Relaxed surfaces of NiNb2 (I4/mcm)

Miller indices refer to the conventional cell with roughly a = 6.2 Å, c = 4.9 Å. A slab's termination, or an adsorbate's site, needn't be the most stable one. Unless it was free, the lattice is the bulk crystal's, which may come from another functional.

A (110) slab (16 Nb and 8 Ni atoms), relaxed in r2SCAN with the first 12 atoms held:
24
Lattice="4.8541 0 0 2.4271 4.3875 0 0 0 30.9424" pbc="T T F"
Nb 2.427 0.806 11.777
Nb 2.427 3.581 11.777
Nb 4.854 2.194 13.165
Ni 1.214 0 13.971
Ni 3.641 0 13.971
Nb 2.427 2.194 14.777
Nb 4.854 0.806 16.165
Nb 4.854 3.581 16.165
Nb 2.427 2.194 17.553
Ni 1.214 0 18.359
Ni 3.641 0 18.359
Nb 4.854 2.194 19.165
Nb 4.854 0.869 7.534
Nb 4.854 3.519 7.534
Nb 2.427 2.194 8.6
Ni 1.214 0 9.602
Ni 3.641 0 9.602
Nb 4.854 2.194 10.372
Nb 2.427 0.809 20.555
Nb 2.427 3.579 20.555
Nb 4.854 2.194 21.903
Ni 1.214 0 22.764
Ni 3.641 0 22.764
Nb 2.427 2.194 23.289

A (211) slab (20 Nb and 10 Ni atoms), relaxed in r2SCAN:
30
Lattice="5.0141 0 0 1.4896 7.7359 0 0 0 25.6207" pbc="T T F"
Ni 2.135 6.802 7.493
Nb 4.608 3.41 7.801
Nb 1.864 1.296 8.037
Nb 4.614 6.35 8.087
Nb 1.98 4.346 8.415
Ni 4.378 0.874 8.46
Ni 3.266 2.598 9.801
Nb 2.171 6.801 9.983
Nb 4.594 4.847 10.349
Nb 0.742 2.133 10.452
Nb 3.137 0.18 10.777
Ni 2.088 4.361 11.013
Ni 5.913 6.118 12.207
Nb 3.362 2.568 12.432
Nb 0.762 0.577 12.739
Nb 3.392 5.68 12.882
Nb 0.792 3.689 13.189
Ni 3.255 0.14 13.413
Ni 2.066 1.896 14.607
Nb 6.031 6.077 14.844
Nb 3.412 4.124 15.169
Nb 4.574 1.41 15.272
Nb 3.472 7.192 15.638
Ni 0.888 3.66 15.82
Nb 2.174 1.912 17.206
Ni 4.791 5.383 17.161
Nb 6.044 7.643 17.533
Nb 2.29 4.961 17.583
Nb 4.56 2.847 17.82
Ni 3.508 7.191 18.128

A (101) slab (16 Nb and 8 Ni atoms), relaxed in r2SCAN:
24
Lattice="5.0141 0 0 1.1748 4.8745 0 0 0 28.8636" pbc="T T F"
Nb 4.379 4.664 7.581
Ni 0.679 0.43 7.748
Nb 1.926 2.711 8.196
Nb 4.285 2.153 9.279
Ni 5.612 4.404 9.661
Nb 1.903 0.251 9.988
Nb 1.925 2.758 11.214
Ni 4.43 3.496 11.565
Nb 4.525 0.903 11.915
Nb 1.952 0.284 13.121
Ni 3.241 2.563 13.475
Nb 5.744 3.289 13.831
Nb 4.599 0.908 15.032
Ni 2.088 1.635 15.388
Nb 3.377 3.913 15.742
Nb 0.803 3.294 16.948
Ni 0.899 0.701 17.299
Nb 3.404 1.439 17.649
Nb 3.426 3.946 18.875
Ni 5.906 4.667 19.202
Nb 1.044 2.044 19.585
Nb 3.403 1.486 20.667
Ni 4.65 3.767 21.115
Nb 2.124 4.408 21.283

A (100) slab (20 Nb and 10 Ni atoms), relaxed in r2SCAN:
30
Lattice="4.8541 0 0 0 6.2049 0 0 0 29.1521" pbc="T T F"
Nb 0 2.094 7.661
Nb 2.427 4.111 7.661
Ni 1.214 0 8.309
Ni 3.641 0 8.309
Nb 2.427 2.11 9.356
Nb 0 4.095 9.356
Nb 0 0.989 10.471
Nb 2.427 5.216 10.471
Ni 1.214 3.102 11.483
Ni 3.641 3.102 11.483
Nb 2.427 0.982 12.447
Nb 0 5.223 12.447
Nb 0 2.111 13.592
Nb 2.427 4.094 13.592
Ni 1.214 0 14.576
Ni 3.641 0 14.576
Nb 2.427 2.111 15.56
Nb 0 4.094 15.56
Nb 0 0.982 16.705
Nb 2.427 5.223 16.705
Ni 1.214 3.102 17.669
Ni 3.641 3.102 17.669
Nb 2.427 0.989 18.681
Nb 0 5.216 18.681
Nb 0 2.11 19.796
Nb 2.427 4.095 19.796
Ni 1.214 0 20.843
Ni 3.641 0 20.843
Nb 2.427 2.094 21.492
Nb 0 4.111 21.492

A (332) slab (36 Nb and 18 Ni atoms), relaxed in r2SCAN:
54
Lattice="8.5009 0 0 0 8.775 0 0 0 24.9295" pbc="T T F"
Ni 7.361 4.449 7.52
Ni 7.361 8.714 7.52
Nb 3.024 5.35 7.617
Nb 0.362 6.581 7.622
Nb 5.934 6.581 7.617
Nb 3.024 7.812 7.617
Ni 5.195 0.072 8.604
Ni 5.195 4.316 8.604
Nb 3.675 2.194 8.672
Nb 6.642 2.194 8.735
Nb 0.977 0.77 8.753
Nb 0.977 3.618 8.753
Ni 3.142 0.001 9.964
Ni 3.142 4.386 9.964
Nb 7.392 5.164 9.95
Nb 1.656 6.581 9.966
Nb 4.63 6.581 10.001
Nb 7.392 7.998 9.95
Nb 8.083 2.194 11.119
Ni 1.046 0 11.237
Nb 5.303 0.808 11.181
Nb 5.303 3.579 11.181
Ni 1.046 4.388 11.237
Nb 2.487 2.194 11.287
Nb 6.033 6.581 12.362
Ni 7.462 0.023 12.465
Ni 7.462 4.365 12.465
Nb 3.211 5.19 12.465
Nb 3.211 7.972 12.465
Nb 0.389 6.581 12.568
Nb 3.935 2.194 13.643
Ni 5.376 0 13.692
Nb 1.119 0.808 13.748
Nb 1.119 3.579 13.748
Ni 5.376 4.388 13.692
Nb 6.84 2.194 13.81
Nb 1.793 6.581 14.928
Ni 3.28 0.001 14.966
Ni 3.28 4.386 14.966
Nb 7.531 5.164 14.979
Nb 4.767 6.581 14.963
Nb 7.531 7.998 14.979
Nb 5.445 0.77 16.177
Nb 8.281 2.194 16.194
Nb 5.445 3.618 16.177
Ni 1.227 0.072 16.325
Nb 2.747 2.194 16.257
Ni 1.227 4.316 16.325
Nb 3.398 5.35 17.312
Nb 0.488 6.581 17.313
Nb 6.06 6.581 17.307
Nb 3.398 7.812 17.312
Ni 7.562 4.449 17.409
Ni 7.562 8.714 17.409

A (321) slab (28 Nb and 14 Ni atoms), relaxed in r2SCAN:
42
Lattice="5.0141 0 0 -0.86 11.4896 0 0 0 25.621" pbc="T T F"
Ni 2.153 6.49 7.622
Nb 3.566 8.611 7.824
Nb 2.312 11.006 7.814
Nb -0.358 6.167 8.326
Ni 1.032 8.572 8.263
Nb 4.54 3.289 8.631
Nb 2.035 4.368 9.048
Ni -0.25 10.554 8.997
Nb 1.774 1.326 9.305
Ni 4.304 0.967 9.806
Nb 2.184 7.038 10.096
Nb 2.237 10.098 10.1
Nb -0.376 8.336 10.619
Ni 3.259 2.933 10.797
Nb 4.61 5.225 10.85
Nb 0.74 2.619 11.51
Ni 2.097 4.894 11.613
Nb -0.207 11.05 11.707
Nb 3.131 0.788 12.253
Ni 0.903 6.857 12.411
Nb 2.23 9.13 12.477
Nb 3.413 6.572 13.144
Ni -0.274 8.845 13.21
Nb 3.373 3.425 13.368
Nb 0.837 4.653 13.914
Ni 3.547 10.809 14.008
Nb 0.75 1.594 14.111
Ni 3.245 1.28 14.824
Nb 1.034 10.477 14.771
Nb 1.005 7.367 15.002
Nb 3.407 5.605 15.521
Nb 3.46 8.664 15.525
Ni 2.2 3.246 15.815
Nb 4.73 2.887 16.316
Ni 0.879 5.148 16.624
Nb 3.609 11.334 16.573
Nb 1.963 0.924 16.99
Nb 0.988 9.536 17.295
Ni -0.403 7.131 17.358
Nb 3.332 4.697 17.807
Nb 2.078 7.092 17.797
Ni 3.49 9.213 18

A (001) slab (40 Nb and 20 Ni atoms), relaxed in r2SCAN:
60
Lattice="8.775 0 0 0 8.775 0 0 0 26.9153" pbc="T T F"
Ni 0 0 7.473
Ni 4.387 0 7.473
Nb 2.194 0.729 8.706
Nb 5.198 2.131 8.737
Nb 7.965 2.131 8.737
Nb 0.81 6.644 8.737
Nb 3.577 6.644 8.737
Nb 6.581 8.046 8.706
Nb 2.194 3.499 8.78
Nb 6.581 5.276 8.78
Ni 0 4.387 9.68
Ni 4.387 4.387 9.68
Ni 0 0 9.846
Ni 4.387 0 9.846
Nb 0.776 2.208 11.029
Nb 3.611 2.208 11.029
Nb 6.581 3.609 10.956
Nb 2.194 5.166 10.956
Nb 5.164 6.567 11.029
Nb 7.999 6.567 11.029
Nb 6.581 0.787 11.091
Nb 2.194 7.988 11.091
Ni 0 4.387 12.204
Ni 4.387 4.387 12.204
Ni 0 0 12.27
Ni 4.387 0 12.27
Nb 2.194 3.572 13.439
Nb 6.581 5.203 13.439
Nb 2.194 0.815 13.476
Nb 5.202 2.194 13.458
Nb 7.96 2.194 13.458
Nb 0.814 6.581 13.458
Nb 3.573 6.581 13.458
Nb 6.581 7.96 13.476
Ni 0 4.387 14.645
Ni 4.387 4.387 14.645
Ni 0 0 14.711
Ni 4.387 0 14.711
Nb 6.581 3.6 15.825
Nb 2.194 5.175 15.825
Nb 0.776 2.179 15.886
Nb 3.611 2.179 15.886
Nb 5.164 6.596 15.886
Nb 7.999 6.596 15.886
Nb 6.581 0.778 15.959
Nb 2.194 7.997 15.959
Ni 0 4.387 17.07
Ni 4.387 4.387 17.07
Ni 0 0 17.236
Ni 4.387 0 17.236
Nb 2.194 0.889 18.135
Nb 6.581 7.886 18.135
Nb 5.198 2.256 18.178
Nb 7.965 2.256 18.178
Nb 2.194 3.658 18.209
Nb 6.581 5.117 18.209
Nb 0.81 6.519 18.178
Nb 3.577 6.519 18.178
Ni 0 4.387 19.442
Ni 4.387 4.387 19.442

A (312) slab (28 Nb and 14 Ni atoms), relaxed in r2SCAN:
42
Lattice="5.0141 0 0 0.3148 12.2134 0 0 0 25.0566" pbc="T T F"
Nb 3.226 2.919 7.648
Nb 0.84 5.085 7.718
Ni 0.704 2.501 7.962
Ni 3.33 8.466 8.029
Nb 3.163 5.876 8.458
Nb 0.79 7.909 8.547
Nb 4.533 10.566 8.974
Nb 1.866 0.431 9.07
Ni 2.034 10.038 9.314
Ni 4.444 3.904 9.51
Nb 4.283 1.27 9.946
Nb 1.914 3.33 10.069
Nb 0.771 5.992 10.49
Nb 3.353 7.969 10.483
Ni 3.282 5.391 11.037
Ni 0.903 11.445 10.976
Nb 0.796 8.915 11.461
Nb 3.392 10.859 11.527
Nb 1.927 1.281 11.932
Nb 4.523 3.288 12.049
Ni 4.419 0.696 12.514
Ni 2.084 6.888 12.543
Nb 1.98 4.296 13.008
Nb 4.577 6.303 13.124
Nb 3.427 8.938 13.53
Nb 1.008 10.882 13.596
Ni 3.221 2.193 14.02
Ni 0.901 8.352 14.08
Nb 0.718 1.592 14.567
Nb 3.466 11.828 14.574
Nb 4.59 4.254 14.987
Nb 2.22 6.314 15.11
Ni 2.059 3.68 15.547
Ni 4.784 9.759 15.742
Nb 4.638 7.153 15.986
Nb 2.286 9.231 16.083
Nb 1.015 11.889 16.51
Nb 3.341 1.708 16.599
Ni 3.489 11.331 17.027
Ni 0.786 5.082 17.095
Nb 0.65 2.499 17.339
Nb 3.278 4.665 17.409

A (310) slab (24 Nb and 12 Ni atoms), relaxed in r2SCAN:
36
Lattice="4.8541 0 0 2.4271 9.8107 0 0 0 25.3118" pbc="T T F"
Nb 2.427 6.284 7.649
Nb 2.426 9.68 7.602
Ni 1.209 3.914 7.744
Ni 3.645 3.915 7.743
Nb 2.427 1.583 8.082
Nb 4.854 8.154 8.191
Nb 4.854 5.681 9.323
Nb 4.854 2.339 9.454
Ni 1.216 0.019 9.786
Ni 3.637 0.019 9.787
Nb 2.427 4.203 9.958
Nb 2.427 7.501 9.962
Nb 2.427 1.741 11.361
Nb 4.854 8.193 11.433
Ni 3.639 5.859 11.638
Ni 6.069 5.86 11.638
Nb 4.854 3.557 11.926
Nb 4.854 0.292 12.071
Nb 2.427 7.557 13.24
Nb 2.427 4.292 13.386
Ni 1.212 1.989 13.674
Ni 3.642 1.989 13.674
Nb 4.854 9.466 13.879
Nb 4.854 6.107 13.95
Nb 4.854 0.348 15.35
Nb 4.854 3.646 15.354
Ni 3.644 7.83 15.525
Ni 6.065 7.829 15.526
Nb 2.428 5.51 15.857
Nb 2.427 2.168 15.989
Nb 4.854 9.505 17.121
Nb 4.854 6.266 17.23
Ni 1.218 3.934 17.568
Ni 3.636 3.934 17.569
Nb 4.855 1.564 17.663
Nb 2.428 7.98 17.71

A (112) slab (20 Nb and 10 Ni atoms), relaxed in r2SCAN:
30
Lattice="5.0141 0 0 0 8.775 0 0 0 24.6185" pbc="T T F"
Nb 1.954 2.194 7.64
Ni 0.621 0.066 8.047
Ni 0.621 4.322 8.047
Nb 3.154 5.206 8.17
Nb 3.154 7.956 8.17
Nb 4.327 2.194 8.821
Nb 0.702 6.581 9.345
Nb 1.925 0.765 10.162
Nb 1.925 3.623 10.162
Ni 4.45 4.407 10.198
Ni 4.45 8.755 10.198
Nb 3.115 6.581 10.831
Nb 4.534 2.194 11.69
Ni 3.252 4.415 12.309
Nb 0.745 5.202 12.309
Nb 0.745 7.96 12.309
Ni 3.252 8.748 12.309
Nb 1.97 2.194 12.928
Nb 3.388 6.581 13.787
Ni 2.053 4.407 14.421
Ni 2.053 8.755 14.421
Nb 4.578 0.765 14.457
Nb 4.578 3.623 14.457
Nb 0.787 6.581 15.274
Nb 2.177 2.194 15.797
Nb 3.35 5.206 16.448
Nb 3.35 7.956 16.448
Ni 0.869 0.066 16.571
Ni 0.869 4.322 16.571
Nb 4.549 2.194 16.979

A (111) slab (28 Nb and 14 Ni atoms), relaxed in r2SCAN:
42
Lattice="7.878 0 0 -2.9909 7.2881 0 0 0 26.1722" pbc="T T F"
Ni -0.659 5.745 7.576
Nb 4.838 4.702 7.938
Nb 6.099 0.033 8.336
Nb 1.799 5.231 8.325
Nb 3.083 0.567 8.845
Ni -2.268 6.899 8.937
Ni 3.185 3.097 8.955
Nb 0.597 2.25 9.185
Nb 5.575 2.446 9.841
Nb -0.716 4.837 9.849
Nb 4.123 5.185 10.449
Ni 7.126 0.506 10.63
Ni 1.695 4.139 10.618
Nb 1.69 6.781 10.878
Nb 3.21 2.167 11.438
Nb -1.347 7.146 11.434
Nb 0.182 2.524 12.025
Ni 5.637 1.492 12.277
Ni 0.218 5.152 12.283
Nb 5.685 4.103 12.48
Nb 2.623 4.488 13.074
Nb 4.16 6.811 13.099
Nb 1.098 7.197 13.692
Ni 4.137 2.52 13.895
Ni -1.313 6.148 13.889
Nb 1.714 1.487 14.147
Nb 6.564 1.844 14.734
Nb 0.252 4.153 14.738
Nb 5.093 4.519 15.295
Ni 2.648 3.505 15.542
Ni -2.79 7.161 15.554
Nb 2.661 6.114 15.723
Nb 4.199 1.565 16.331
Nb -0.379 6.462 16.323
Nb 1.299 1.761 16.988
Ni 6.589 0.914 17.217
Ni 1.173 4.4 17.236
Nb -1.186 3.444 17.327
Nb 3.675 3.978 17.836
Nb 4.984 6.069 17.847
Nb 1.945 6.597 18.234
Ni -0.436 5.555 18.596

A (301) slab (48 Nb and 24 Ni atoms), relaxed in r2SCAN:
72
Lattice="6.2049 0 0 0 15.8291 0 0 0 26.1966" pbc="T T F"
Ni 6.187 12.444 7.537
Nb 2.009 10.876 8.009
Nb 4.928 3.052 8.061
Nb 0.975 8.49 8.077
Nb 4.148 0.54 8.151
Ni 6.183 14.704 8.327
Ni 3.052 6.768 8.414
Nb 4.023 13.201 8.836
Nb 2.134 2.661 8.939
Nb 0.986 5.213 8.871
Nb 5.259 10.524 8.857
Ni 3.19 9.036 9.244
Ni 0.081 1.133 9.271
Nb 5.318 7.538 9.662
Nb 2.169 15.486 9.738
Nb 4.031 4.804 9.781
Nb 0.944 12.782 9.797
Ni 6.199 3.339 10.279
Ni 3.119 11.259 10.26
Nb 4.087 1.83 10.725
Nb 2.12 7.066 10.7
Nb 0.992 9.775 10.691
Nb 5.236 14.96 10.704
Ni 6.192 5.562 11.19
Ni 3.099 13.485 11.192
Nb 5.244 12 11.63
Nb 1.009 1.398 11.71
Nb 2.119 4.088 11.661
Nb 4.123 9.292 11.669
Ni 0.018 7.799 12.119
Ni 3.134 15.712 12.157
Nb 4.091 6.309 12.555
Nb 0.998 14.248 12.565
Nb 5.251 3.645 12.715
Nb 2.149 11.562 12.692
Ni 3.111 2.136 13.115
Ni 0.009 10.045 13.082
Nb 5.251 0.619 13.505
Nb 2.148 8.535 13.481
Nb 0.988 5.872 13.642
Nb 4.101 13.762 13.632
Ni 0.031 12.298 14.04
Ni 3.121 4.382 14.077
Nb 1.021 2.888 14.528
Nb 5.221 8.093 14.535
Nb 4.112 10.782 14.486
Nb 2.142 0.181 14.566
Ni 3.089 6.619 15.006
Ni 6.202 14.525 15.005
Nb 4.094 2.406 15.506
Nb 5.223 5.114 15.497
Nb 0.985 10.351 15.472
Nb 2.133 13.05 15.492
Ni 0.016 0.921 15.936
Ni 3.096 8.842 15.918
Nb 0.929 7.377 16.415
Nb 4.046 15.228 16.399
Nb 2.215 4.642 16.535
Nb 5.271 12.524 16.458
Ni 3.183 11.047 16.925
Ni 0.088 3.145 16.953
Nb 2.157 1.657 17.339
Nb 4.088 6.968 17.326
Nb 5.236 9.52 17.258
Nb 0.92 14.808 17.361
Ni 6.155 5.413 17.782
Ni 3.081 13.306 17.869
Nb 1.046 11.641 18.046
Nb 4.077 3.69 18.12
Nb 1.825 9.129 18.135
Nb 5.111 1.304 18.188
Ni 3.084 15.566 18.659

A (103) slab (28 Nb and 14 Ni atoms), relaxed in r2SCAN:
42
Lattice="6.2049 0 0 -3.1024 9.6185 0 0 0 25.2446" pbc="T T F"
Ni 0.071 6.315 7.573
Nb 0.869 2.133 7.705
Nb 3.929 0.906 7.899
Ni 3.08 3.346 8.281
Nb -0.911 8.709 8.29
Nb 2.115 7.563 8.6
Ni -0.009 0.275 9.016
Nb 4.139 5.652 8.973
Nb 1.036 4.619 9.238
Nb 5.187 2.676 9.721
Ni 0.012 6.92 9.88
Nb 2.094 1.631 10.001
Nb 1.014 9.271 10.545
Ni 3.104 3.95 10.661
Nb -2.107 8.192 10.779
Nb 2.122 6.272 11.314
Ni -0.002 0.926 11.427
Nb -0.98 5.187 11.601
Nb 0.964 3.289 12.097
Ni 0.004 7.541 12.225
Nb 4.107 2.18 12.383
Nb 2.097 0.27 12.862
Ni 3.099 4.528 13.019
Nb 2.138 8.779 13.147
Nb -2.122 6.881 13.644
Ni 0.002 1.524 13.818
Nb 0.98 5.796 13.931
Nb -0.995 3.876 14.465
Ni -0.002 8.118 14.583
Nb 2.088 2.797 14.7
Nb 4.111 0.818 15.244
Ni 3.09 5.148 15.364
Nb -2.084 9.392 15.523
Nb 2.067 7.45 16.007
Ni 0.009 2.174 16.228
Nb -1.036 6.416 16.272
Nb 0.987 4.505 16.645
Nb 4.014 3.359 16.955
Ni 0.022 8.722 16.964
Nb 2.275 1.544 17.346
Nb 5.336 0.317 17.54
Ni 3.031 5.753 17.671
